Relaxed structures from a DFT study of Co(cyclo[CCHCHCHCH])Cp adsorbed on Al/Co-terminated CoAl(110)

They can include metastable forms and reference structures, such as a clean host or a free molecule. Learned potentials proposed many of the starting structures, and made any amorphous part.

A slab (Al56C10Co57H9), relaxed in rev-vdW-DF2 with the first 56 atoms held:
132
Lattice="13.9062 0 0 -4.6354 11.472 0 0 0 25" pbc="T T F"
Al 0 0 6
Al 6.953 0 6
Co 4.635 0.819 6
Co 11.589 0.819 6
Al 2.318 1.639 6
Al 9.271 1.639 6
Co 0 2.458 6
Co 6.953 2.458 6
Al 4.635 3.278 6
Al 11.589 3.278 6
Co 2.318 4.097 6
Co 9.271 4.097 6
Al 0 4.917 6
Al 6.953 4.917 6
Co -2.318 5.736 6
Co 4.635 5.736 6
Al 2.318 6.555 6
Al 9.271 6.555 6
Co 0 7.375 6
Co 6.953 7.375 6
Al -2.318 8.194 6
Al 4.635 8.194 6
Co 2.318 9.014 6
Co 9.271 9.014 6
Al 0 9.833 6
Al 6.953 9.833 6
Co -2.318 10.653 6
Co 4.635 10.653 6
Al 3.477 0 8.007
Al 10.43 0 8.007
Co 1.159 0.819 8.007
Co 8.112 0.819 8.007
Al 5.794 1.639 8.007
Al 12.747 1.639 8.007
Co 3.477 2.458 8.007
Co 10.43 2.458 8.007
Al 1.159 3.278 8.007
Al 8.112 3.278 8.007
Co -1.159 4.097 8.007
Co 5.794 4.097 8.007
Al 3.477 4.917 8.007
Al 10.43 4.917 8.007
Co 1.159 5.736 8.007
Co 8.112 5.736 8.007
Al -1.159 6.555 8.007
Al 5.794 6.555 8.007
Co 3.477 7.375 8.007
Co 10.43 7.375 8.007
Al 1.159 8.194 8.007
Al 8.112 8.194 8.007
Co -1.159 9.014 8.007
Co 5.794 9.014 8.007
Al -3.477 9.833 8.007
Al 3.477 9.833 8.007
Co 1.159 10.653 8.007
Co 8.112 10.653 8.007
Al 6.941 -0.001 10.003
Al 13.898 0.005 10.042
Co 4.632 0.816 9.993
Co 11.593 0.809 10.006
Al 2.322 1.642 10.007
Al 9.266 1.644 10.021
Co 0.006 2.463 9.99
Co 6.949 2.456 9.99
Al 4.636 3.273 10.012
Al 11.591 3.277 10.02
Co 2.324 4.098 9.987
Co 9.281 4.082 9.996
Al 0.014 4.928 10.003
Al 6.951 4.908 10.004
Co -2.304 5.736 9.981
Co 4.627 5.729 9.982
Al 9.279 6.55 10.005
Al 2.311 6.553 10.003
Co 0.002 7.382 9.991
Co 6.949 7.392 10.04
Al -2.31 8.202 9.997
Al 4.625 8.188 10.016
Co 2.312 9.01 9.984
Co 9.249 9.034 10.04
Al -0.005 9.835 10.015
Co 4.639 10.643 10.008
Co -2.325 10.661 9.99
Al 6.944 9.835 10.083
Co 1.202 0.833 11.94
Co 8.054 0.815 11.924
Co 3.48 2.451 11.935
Co -1.124 4.146 11.915
Co 5.79 4.089 11.939
Co 1.174 5.748 11.938
Co 8.129 5.678 11.915
Co 3.437 7.349 11.92
Co 10.492 7.373 11.9
Co -1.166 9.013 11.939
Co 1.152 10.653 11.939
Co 10.434 2.465 11.977
Al 10.338 0.041 12.061
Al 5.775 1.639 12.142
Al 12.81 1.706 12.059
Al 1.192 3.305 12.11
Al 8.101 3.259 12.108
Al 3.479 4.902 12.138
Al 10.452 4.927 12.068
Al 5.78 6.507 12.053
Al -1.128 6.568 12.142
Al 8.191 8.116 12.11
Al 1.144 8.201 12.14
Co 5.733 8.95 12.06
Al -3.463 9.847 12.086
Al 3.436 9.828 12.063
Co 8.043 10.69 12.135
Al -1.146 11.465 12.139
C 6.888 10.53 13.818
Co 11.541 0.951 13.936
C 5.745 9.6 13.966
C 8.112 9.746 14.015
C 6.275 8.267 14.066
C 7.743 8.322 14.17
H 4.803 9.912 14.424
H 5.71 7.438 14.501
H 8.982 10.145 14.54
H -1.096 3.489 14.607
H 10.11 3.333 14.672
H 8.288 7.653 14.838
C 10.799 2.569 15.02
C 12.232 2.651 14.994
C 10.435 1.335 15.639
C 12.758 1.473 15.6
H -0.095 1.235 15.727
H 9.423 0.978 15.811
C 11.652 0.659 15.987
H 7.082 11.158 16.468

A slab (Al56C10Co57H9, net moment 1.7 μB), relaxed in rev-vdW-DF2 with the first 56 atoms held:
132
Lattice="13.9062 0 0 -4.6354 11.472 0 0 0 25" pbc="T T F"
Al 0 0 6
Al 6.953 0 6
Co 4.635 0.819 6
Co 11.589 0.819 6
Al 2.318 1.639 6
Al 9.271 1.639 6
Co 0 2.458 6
Co 6.953 2.458 6
Al 4.635 3.278 6
Al 11.589 3.278 6
Co 2.318 4.097 6
Co 9.271 4.097 6
Al 0 4.917 6
Al 6.953 4.917 6
Co -2.318 5.736 6
Co 4.635 5.736 6
Al 2.318 6.555 6
Al 9.271 6.555 6
Co 0 7.375 6
Co 6.953 7.375 6
Al -2.318 8.194 6
Al 4.635 8.194 6
Co 2.318 9.014 6
Co 9.271 9.014 6
Al 0 9.833 6
Al 6.953 9.833 6
Co -2.318 10.653 6
Co 4.635 10.653 6
Al 3.477 0 8.007
Al 10.43 0 8.007
Co 1.159 0.819 8.007
Co 8.112 0.819 8.007
Al 5.794 1.639 8.007
Al 12.747 1.639 8.007
Co 3.477 2.458 8.007
Co 10.43 2.458 8.007
Al 1.159 3.278 8.007
Al 8.112 3.278 8.007
Co -1.159 4.097 8.007
Co 5.794 4.097 8.007
Al 3.477 4.917 8.007
Al 10.43 4.917 8.007
Co 1.159 5.736 8.007
Co 8.112 5.736 8.007
Al -1.159 6.555 8.007
Al 5.794 6.555 8.007
Co 3.477 7.375 8.007
Co 10.43 7.375 8.007
Al 1.159 8.194 8.007
Al 8.112 8.194 8.007
Co -1.159 9.014 8.007
Co 5.794 9.014 8.007
Al -3.477 9.833 8.007
Al 3.477 9.833 8.007
Co 1.159 10.653 8.007
Co 8.112 10.653 8.007
Al 0.001 0.002 10.014
Co 4.629 0.836 10.026
Co 11.595 0.818 9.993
Al 2.321 1.648 10.037
Al 9.28 1.64 10.001
Co 0 2.458 9.991
Co 6.949 2.465 10.013
Al 4.629 3.274 10.041
Al 11.588 3.277 10.011
Co 2.321 4.087 9.999
Co 9.267 4.106 9.997
Al -0.01 4.92 10.006
Al 6.958 4.914 10.019
Co 4.653 5.722 10.014
Co 11.582 5.738 9.993
Al 2.312 6.565 10.004
Al 9.265 6.554 10.016
Co -0.009 7.377 9.992
Co 6.951 7.361 10.008
Al -2.318 8.197 10.015
Al 4.635 8.193 10.012
Co 2.317 9.013 9.987
Co 9.276 9.016 9.989
Al -0.005 9.828 10.001
Al 6.956 9.833 10.011
Co -2.322 10.659 9.991
Co 4.643 10.651 9.986
Al 2.327 11.464 10.007
Co 1.146 0.823 11.94
Co 8.158 0.817 11.913
Co 10.434 2.45 11.933
Co -1.174 4.106 11.938
Co 1.126 5.748 11.921
Co 3.47 7.387 11.931
Co 10.421 7.374 11.93
Co -1.156 9.02 11.942
Co 5.796 9.014 11.929
Co 1.146 10.618 11.912
Co 8.12 10.655 11.941
Co 5.811 4.08 12.021
Al 3.411 4.976 12.046
Co 8.072 5.708 11.998
Al 5.864 1.567 12.095
Al 12.737 1.643 12.133
Co 3.468 2.511 12.114
Al 1.119 3.303 12.082
Al 8.157 3.268 12.14
Al 10.427 4.908 12.104
Al -1.172 6.565 12.134
Al 1.156 8.185 12.136
Al 8.106 8.204 12.074
Al -3.473 9.83 12.129
Al 3.479 9.836 12.116
Al -1.162 11.462 12.082
Al 5.812 11.463 12.135
Al 5.758 6.573 12.207
C 4.128 3.523 13.858
C 5.622 3.487 13.872
Co 6.808 5.002 14.017
C 3.629 2.203 14.215
H 3.621 4.426 14.239
C 5.946 2.15 14.399
C 4.783 1.423 14.616
H 6.956 1.805 14.63
H 2.636 2.011 14.62
H 9.318 6.254 14.779
H 7.084 7.786 14.788
H 4.737 0.401 14.993
C 8.338 5.945 15.132
C 7.159 6.76 15.144
C 8.009 4.687 15.72
C 6.102 6.011 15.733
H 8.686 3.846 15.854
H 5.08 6.352 15.878
C 6.629 4.728 16.083
H 6.07 3.918 16.545

A slab (Al56C10Co57H9), relaxed in rev-vdW-DF2 with the first 56 atoms held:
132
Lattice="13.9062 0 0 -4.6354 11.472 0 0 0 25" pbc="T T F"
Al 0 0 6
Al 6.953 0 6
Co 4.635 0.819 6
Co 11.589 0.819 6
Al 2.318 1.639 6
Al 9.271 1.639 6
Co 0 2.458 6
Co 6.953 2.458 6
Al 4.635 3.278 6
Al 11.589 3.278 6
Co 2.318 4.097 6
Co 9.271 4.097 6
Al 0 4.917 6
Al 6.953 4.917 6
Co -2.318 5.736 6
Co 4.635 5.736 6
Al 2.318 6.555 6
Al 9.271 6.555 6
Co 0 7.375 6
Co 6.953 7.375 6
Al -2.318 8.194 6
Al 4.635 8.194 6
Co 2.318 9.014 6
Co 9.271 9.014 6
Al 0 9.833 6
Al 6.953 9.833 6
Co -2.318 10.653 6
Co 4.635 10.653 6
Al 3.477 0 8.007
Al 10.43 0 8.007
Co 1.159 0.819 8.007
Co 8.112 0.819 8.007
Al 5.794 1.639 8.007
Al 12.747 1.639 8.007
Co 3.477 2.458 8.007
Co 10.43 2.458 8.007
Al 1.159 3.278 8.007
Al 8.112 3.278 8.007
Co -1.159 4.097 8.007
Co 5.794 4.097 8.007
Al 3.477 4.917 8.007
Al 10.43 4.917 8.007
Co 1.159 5.736 8.007
Co 8.112 5.736 8.007
Al -1.159 6.555 8.007
Al 5.794 6.555 8.007
Co 3.477 7.375 8.007
Co 10.43 7.375 8.007
Al 1.159 8.194 8.007
Al 8.112 8.194 8.007
Co -1.159 9.014 8.007
Co 5.794 9.014 8.007
Al -3.477 9.833 8.007
Al 3.477 9.833 8.007
Co 1.159 10.653 8.007
Co 8.112 10.653 8.007
Al 6.946 0 10.016
Al 13.903 0.002 10.012
Co 4.633 0.82 9.993
Co 11.596 0.819 9.987
Al 2.319 1.64 10.019
Al 9.267 1.637 10.002
Co 0.01 2.457 9.99
Co 6.946 2.46 9.988
Al 4.632 3.277 10.011
Al 11.596 3.272 10.002
Co 2.321 4.101 9.994
Co 9.258 4.114 10.011
Al 0.007 4.917 10.004
Al 6.951 4.91 10.042
Co 4.636 5.737 9.991
Co 11.579 5.754 10.011
Al 2.319 6.557 10.018
Co 0.001 7.38 9.988
Co 6.96 7.351 10.007
Al -2.312 8.194 10.043
Al 4.634 8.199 10.013
Co 2.314 9.011 9.994
Co 9.291 8.998 10.008
Al 0 9.836 10.011
Al 6.938 9.854 10.018
Co 4.625 10.648 9.993
Co -2.317 10.652 9.991
Al 9.275 6.55 10.053
Co 1.142 0.823 11.94
Co 8.109 0.821 11.935
Co 10.426 2.446 11.916
Co 3.482 2.471 11.94
Co -1.138 4.1 11.919
Co 5.764 4.08 11.945
Co 1.155 5.732 11.937
Co 3.483 7.392 11.941
Al 8.046 8.286 11.941
Co -1.136 9.039 11.946
Co 1.144 10.651 11.941
Co 5.764 9.053 11.99
Co 8.088 10.696 11.99
Al 3.469 0.02 12.13
Al 10.413 0.021 12.098
Al 5.791 1.628 12.135
Al 12.74 1.666 12.116
Al 8.103 3.25 12.08
Al 1.166 3.277 12.133
Al 3.465 4.928 12.132
Al 10.471 4.859 12.054
Co 8.134 5.73 12.099
Al -1.13 6.559 12.077
Al 5.773 6.569 12.077
Co 10.424 7.349 12.105
Al 1.165 8.192 12.131
Al 3.452 9.849 12.125
Al -3.483 9.859 12.078
C 8.405 7.794 13.94
C 9.071 5.518 14.004
C 7.932 6.402 14.014
C 10.304 6.376 14.007
C 9.872 7.752 14.027
Co 7.323 9.345 14.025
H 9.075 4.548 14.507
H 11.214 6.034 14.505
H 6.98 6.144 14.486
H 10.448 8.552 14.497
H 4.901 10.789 14.773
H 11.882 0.653 14.868
C 5.847 10.392 15.132
C 7.086 11.101 15.191
C 6.049 9.086 15.677
H 5.295 8.309 15.775
C 8.065 10.242 15.768
H 9.108 10.488 15.949
C 7.415 9.003 16.078
H 7.891 8.136 16.531

A slab (Al56C10Co57H9), relaxed in rev-vdW-DF2 with the first 56 atoms held:
132
Lattice="13.9062 0 0 -4.6354 11.472 0 0 0 25" pbc="T T F"
Al 0 0 6
Al 6.953 0 6
Co 4.635 0.819 6
Co 11.589 0.819 6
Al 2.318 1.639 6
Al 9.271 1.639 6
Co 0 2.458 6
Co 6.953 2.458 6
Al 4.635 3.278 6
Al 11.589 3.278 6
Co 2.318 4.097 6
Co 9.271 4.097 6
Al 0 4.917 6
Al 6.953 4.917 6
Co -2.318 5.736 6
Co 4.635 5.736 6
Al 2.318 6.555 6
Al 9.271 6.555 6
Co 0 7.375 6
Co 6.953 7.375 6
Al -2.318 8.194 6
Al 4.635 8.194 6
Co 2.318 9.014 6
Co 9.271 9.014 6
Al 0 9.833 6
Al 6.953 9.833 6
Co -2.318 10.653 6
Co 4.635 10.653 6
Al 3.477 0 8.007
Al 10.43 0 8.007
Co 1.159 0.819 8.007
Co 8.112 0.819 8.007
Al 5.794 1.639 8.007
Al 12.747 1.639 8.007
Co 3.477 2.458 8.007
Co 10.43 2.458 8.007
Al 1.159 3.278 8.007
Al 8.112 3.278 8.007
Co -1.159 4.097 8.007
Co 5.794 4.097 8.007
Al 3.477 4.917 8.007
Al 10.43 4.917 8.007
Co 1.159 5.736 8.007
Co 8.112 5.736 8.007
Al -1.159 6.555 8.007
Al 5.794 6.555 8.007
Co 3.477 7.375 8.007
Co 10.43 7.375 8.007
Al 1.159 8.194 8.007
Al 8.112 8.194 8.007
Co -1.159 9.014 8.007
Co 5.794 9.014 8.007
Al -3.477 9.833 8.007
Al 3.477 9.833 8.007
Co 1.159 10.653 8.007
Co 8.112 10.653 8.007
Al 6.963 0.006 10.016
Co 4.639 0.802 10.04
Co 11.587 0.813 9.991
Al 2.309 1.645 10.005
Al 9.277 1.642 10.003
Co -0.014 2.458 9.981
Co 6.961 2.465 9.982
Al 4.637 3.286 10.004
Al 11.575 3.267 10.003
Co 2.307 4.112 9.997
Co 9.264 4.096 9.987
Al -0.002 4.917 10.02
Al 6.953 4.921 10.012
Co 4.64 5.739 9.99
Co 11.582 5.732 9.99
Al 2.323 6.55 10.021
Al 9.266 6.553 10.007
Co -0.005 7.386 10.006
Co 6.957 7.378 9.993
Al -2.309 8.19 10.042
Al 4.647 8.195 10.003
Co 2.314 9.024 10.008
Co 9.278 9.006 9.99
Al 6.958 9.831 10.014
Co -2.296 10.632 10.04
Co 4.641 10.656 9.984
Al 9.263 11.464 9.997
Al 0.009 9.831 10.084
Co 1.096 0.821 11.9
Co 8.151 0.845 11.921
Co 10.414 2.446 11.938
Co 3.459 2.516 11.916
Co -1.194 4.048 11.915
Co 5.798 4.105 11.939
Co 8.108 5.743 11.935
Co 3.534 7.379 11.924
Co 10.387 7.362 11.94
Co 5.801 9.014 11.939
Co 8.119 10.654 11.939
Co 1.154 5.729 11.977
Al 3.398 0.078 12.109
Al 12.716 1.626 12.142
Al 5.808 1.687 12.052
Al 1.136 3.268 12.068
Al 8.11 3.292 12.138
Al 3.487 4.936 12.109
Al 10.397 4.89 12.109
Al -1.222 6.489 12.057
Al 5.813 6.556 12.142
Al 1.249 8.152 12.063
Al 8.099 8.201 12.139
Co -1.092 8.978 12.135
Al -3.491 9.82 12.087
Al 3.517 9.838 12.063
Co 1.221 10.716 12.06
Al 5.809 11.465 12.14
C 0.062 9.137 13.818
Co 0.039 7.245 13.937
C -1.16 9.925 14.014
C 1.207 10.065 13.965
C 0.68 11.4 14.063
C -0.788 11.348 14.169
H 2.149 9.751 14.423
H 5.883 0.755 14.5
H -2.031 9.528 14.54
H -1.224 4.701 14.599
H 1.476 4.869 14.679
H 3.304 0.546 14.837
C -0.651 5.541 14.991
C 0.781 5.629 15.024
C -1.185 6.716 15.595
C 1.136 6.864 15.646
H -2.24 6.949 15.716
H 2.146 7.225 15.825
C -0.085 7.534 15.988
H -0.157 8.507 16.47
